Relaxed structures: P6/mmm TiB2(0001) on Pm-3m ScAl3(111)

4 cells of TiB2(0001) on 1 of ScAl3(111), with [2-1-10] along [10-1]; the film is strained by −4.7% and −4.7% in the plane and +2.3% along its normal. The learned potential PET-MAD placed the film on the substrate, for up to three pairs of terminations. DFT then relaxed up to 6 Å on each side of the interface, with the rest of the substrate held and the rest of the film rigid, and the same atoms of each slab alone.

The interface (15 Al, 32 B, 5 Sc and 16 Ti atoms), relaxed in r2SCAN+rVV10:
68
Lattice="5.7692 0 0 -2.8846 4.9963 0 0 0 38.4" pbc="T T F"
Al 1.458 0.847 7.608
Al 4.307 0.847 7.61
Al 2.882 3.308 7.609
Sc -0.005 3.335 7.694
Al 2.882 0.013 10.008
Al 1.451 2.494 10.01
Al 4.314 2.494 10.01
Sc 5.766 0.001 10.072
Al 0 1.665 12.389
Sc 2.885 1.665 12.389
Al -1.442 4.164 12.389
Al 1.442 4.164 12.389
Al 1.463 0.84 14.756
Al 4.31 0.842 14.761
Sc 0.004 3.328 14.759
Al 2.888 3.308 14.756
Sc -2.873 4.988 17.028
Al 2.89 0.037 17.18
Al 1.486 2.471 17.183
Al 4.296 2.473 17.18
Ti 0.006 3.325 19.421
Ti 1.454 0.831 19.5
Ti 4.324 0.833 19.503
Ti 2.89 3.318 19.5
B 0.005 1.663 21.08
B 2.89 1.66 21.086
B -1.435 2.495 21.086
B 1.444 2.495 21.084
B -1.435 4.157 21.08
B 1.445 4.157 21.08
B -2.88 4.991 21.093
B 0.005 4.988 21.086
Ti 1.448 0.828 22.727
Ti 4.332 0.828 22.727
Ti 0.005 3.326 22.727
Ti 2.89 3.326 22.727
B 0.005 1.66 24.361
B 2.89 1.66 24.361
B -1.437 2.493 24.361
B 1.448 2.493 24.361
B -1.437 4.158 24.361
B 1.448 4.158 24.361
B -2.879 4.991 24.361
B 0.005 4.991 24.361
Ti 1.448 0.828 26.008
Ti 4.332 0.828 26.008
Ti 0.005 3.326 26.008
Ti 2.89 3.326 26.008
B 0.005 1.659 27.645
B 2.889 1.659 27.645
B -1.437 2.492 27.644
B 1.447 2.492 27.644
B -1.437 4.158 27.645
B 1.447 4.158 27.645
B -2.88 4.99 27.644
B 0.005 4.99 27.644
Ti 1.446 0.826 29.293
Ti 4.331 0.826 29.293
Ti 0.004 3.324 29.293
Ti 2.889 3.324 29.293
B 0.003 1.657 30.854
B 2.887 1.657 30.854
B 1.446 2.49 30.853
B 4.33 2.49 30.853
B -1.44 4.155 30.854
B 1.445 4.155 30.854
B 0.004 4.988 30.853
B 2.888 4.988 30.853

The strained slab of P6/mmm TiB2(0001) alone (32 B and 16 Ti atoms), relaxed in r2SCAN+rVV10:
48
Lattice="5.7692 0 0 -2.8846 4.9963 0 0 0 25.6" pbc="T T F"
Ti 1.449 0.827 7.125
Ti 4.333 0.827 7.125
Ti 0.007 3.325 7.125
Ti 2.891 3.325 7.125
B 0.007 1.659 8.709
B 2.891 1.659 8.709
B -1.436 2.493 8.709
B 1.449 2.493 8.709
B -1.435 4.158 8.709
B 1.449 4.158 8.709
B -2.878 4.991 8.709
B 0.006 4.991 8.709
Ti 1.449 0.827 10.354
Ti 4.334 0.827 10.355
Ti 0.007 3.325 10.354
Ti 2.891 3.325 10.355
B 0.007 1.66 11.993
B 2.891 1.66 11.993
B -1.436 2.493 11.993
B 1.449 2.493 11.993
B -1.436 4.158 11.993
B 1.449 4.158 11.993
B -2.878 4.991 11.993
B 0.007 4.991 11.993
Ti 1.449 0.827 13.64
Ti 4.334 0.827 13.64
Ti 0.007 3.325 13.64
Ti 2.891 3.325 13.64
B 0.006 1.659 15.277
B 2.891 1.659 15.277
B -1.436 2.492 15.277
B 1.449 2.492 15.277
B -1.436 4.157 15.277
B 1.449 4.157 15.277
B -2.878 4.99 15.277
B 0.006 4.99 15.277
Ti 1.448 0.825 16.925
Ti 4.332 0.825 16.925
Ti 0.006 3.323 16.925
Ti 2.89 3.323 16.925
B 0.004 1.657 18.486
B 2.889 1.657 18.486
B -1.437 2.49 18.485
B 1.447 2.49 18.485
B -1.438 4.155 18.486
B 1.446 4.155 18.486
B -2.88 4.988 18.485
B 0.005 4.988 18.485

The interface (15 Al, 32 B, 5 Sc and 16 Ti atoms), relaxed in r2SCAN+rVV10:
68
Lattice="5.7692 0 0 -2.8846 4.9963 0 0 0 35.84" pbc="T T F"
Al 1.458 0.847 6.594
Al 4.307 0.847 6.596
Al 2.882 3.308 6.595
Sc -0.005 3.335 6.681
Al 2.882 0.013 8.995
Al 1.451 2.494 8.996
Al 4.314 2.494 8.996
Sc 5.766 0.001 9.058
Al 0 1.665 11.376
Sc 2.885 1.665 11.376
Al -1.442 4.164 11.376
Al 1.442 4.164 11.376
Al 1.455 0.83 13.714
Al 4.328 0.83 13.711
Al 2.891 3.318 13.713
Sc 0.005 3.326 13.768
Sc -2.881 4.989 15.994
Al -1.409 2.506 16.163
Al 1.417 2.507 16.164
Al 0.006 4.957 16.164
B 1.457 0.829 17.814
B 4.325 0.828 17.818
B 0.005 1.667 17.828
B 2.89 3.311 17.814
B -1.428 4.149 17.828
B 1.438 4.149 17.828
B 2.89 1.656 17.908
B 0.005 3.322 17.96
Ti 1.45 2.487 19.517
Ti 4.33 2.487 19.518
Ti 0.005 4.989 19.518
Ti 2.889 4.987 19.475
B 1.446 0.823 21.141
B 4.333 0.823 21.142
B 0.005 1.654 21.141
B 2.89 3.322 21.141
B -1.438 4.154 21.142
B 1.449 4.155 21.141
B 2.89 1.656 21.154
B 0.005 3.321 21.152
Ti -1.437 2.489 22.777
Ti 1.448 2.489 22.777
Ti -2.879 4.987 22.777
Ti 0.005 4.987 22.777
B 1.448 0.823 24.424
B 4.332 0.823 24.424
B 0.005 1.656 24.424
B 2.89 1.656 24.424
B 0.005 3.321 24.424
B 2.89 3.321 24.424
B -1.437 4.154 24.424
B 1.448 4.154 24.424
Ti 1.447 2.488 26.071
Ti 4.332 2.488 26.071
Ti 0.005 4.986 26.071
Ti 2.889 4.986 26.071
B 1.446 0.823 27.688
B 4.33 0.823 27.688
B 0.003 1.655 27.688
B 2.888 1.655 27.688
B 0.003 3.321 27.688
B 2.888 3.321 27.688
B -1.439 4.153 27.688
B 1.445 4.153 27.688
Ti 1.445 2.489 29.305
Ti 4.33 2.489 29.305
Ti 0.003 4.987 29.305
Ti 2.887 4.987 29.305

The strained slab of P6/mmm TiB2(0001) alone (32 B and 16 Ti atoms), relaxed in r2SCAN+rVV10:
48
Lattice="5.7692 0 0 -2.8846 4.9963 0 0 0 25.6" pbc="T T F"
B 1.453 0.819 7.096
B 4.337 0.819 7.096
B 0.006 1.655 7.097
B 2.89 1.655 7.097
B 0.01 3.317 7.096
B 2.895 3.317 7.096
B -1.437 4.153 7.097
B 1.448 4.153 7.097
Ti -1.434 2.486 8.643
Ti 1.45 2.486 8.643
Ti -2.877 4.984 8.643
Ti 0.008 4.984 8.643
B 1.451 0.82 10.318
B 4.335 0.82 10.318
B 0.008 1.653 10.318
B 2.892 1.653 10.318
B 0.009 3.318 10.318
B 2.893 3.318 10.318
B -1.435 4.152 10.318
B 1.45 4.152 10.318
Ti -1.434 2.486 11.959
Ti 1.45 2.486 11.959
Ti -2.877 4.984 11.959
Ti 0.008 4.984 11.959
B 1.45 0.821 13.606
B 4.335 0.821 13.606
B 0.008 1.653 13.606
B 2.893 1.653 13.606
B 0.008 3.319 13.606
B 2.893 3.319 13.606
B -1.434 4.152 13.606
B 1.45 4.152 13.606
Ti -1.435 2.486 15.252
Ti 1.45 2.486 15.252
Ti -2.877 4.984 15.252
Ti 0.007 4.984 15.252
B 1.448 0.82 16.87
B 4.333 0.82 16.87
B 0.006 1.653 16.869
B 2.89 1.653 16.869
B 0.006 3.318 16.87
B 2.891 3.318 16.87
B -1.437 4.151 16.869
B 1.448 4.151 16.869
Ti 1.448 2.486 18.487
Ti 4.332 2.486 18.487
Ti 0.005 4.984 18.487
Ti 2.89 4.984 18.487
